Relaxed point defects in ScIrB4 (Cmmm)

Each is one defect in a periodic cell, named by the atoms that it adds and removes. Nearby atoms may have rearranged, and its site needn't be the most stable one. Unless it was free, the lattice is the bulk crystal's, which may come from another functional.

One interstitial H atom (B16HIr4Sc4), relaxed in r2SCAN with the lattice free:
25
Lattice="-3.6313 -4.6149 -3.3896 -3.5818 4.607 -3.4314 3.6817 -4.5756 -3.4947" pbc="T T T"
B -2.689 -4.622 -8.59
Sc -0.002 -7.35 -6.883
Ir -1.295 -4.632 -6.824
Sc -3.569 -2.755 -6.84
Ir -4.964 0.008 -6.808
B 0.066 -3.74 -5.196
B 1.691 -3.099 -5.248
B -1.978 -1.48 -5.243
B -0.762 0.004 -5.228
B -3.599 0.873 -5.167
B -1.982 1.486 -5.194
B 1.501 -6.177 -5.114
B -1.654 -6.076 -5.113
B -0.051 -5.484 -5.087
B -2.742 -4.606 -5.126
B -1.528 -3.113 -5.147
B -5.22 -1.479 -5.102
B -3.587 -0.878 -5.145
B -5.221 1.409 -5.035
Ir 1.49 -4.6 -3.543
Sc 0.16 -1.864 -3.513
Ir -2.094 0.004 -3.525
Sc -3.589 2.725 -3.439
H -1.883 -1.612 -2.913
B -0.798 0.145 -1.746
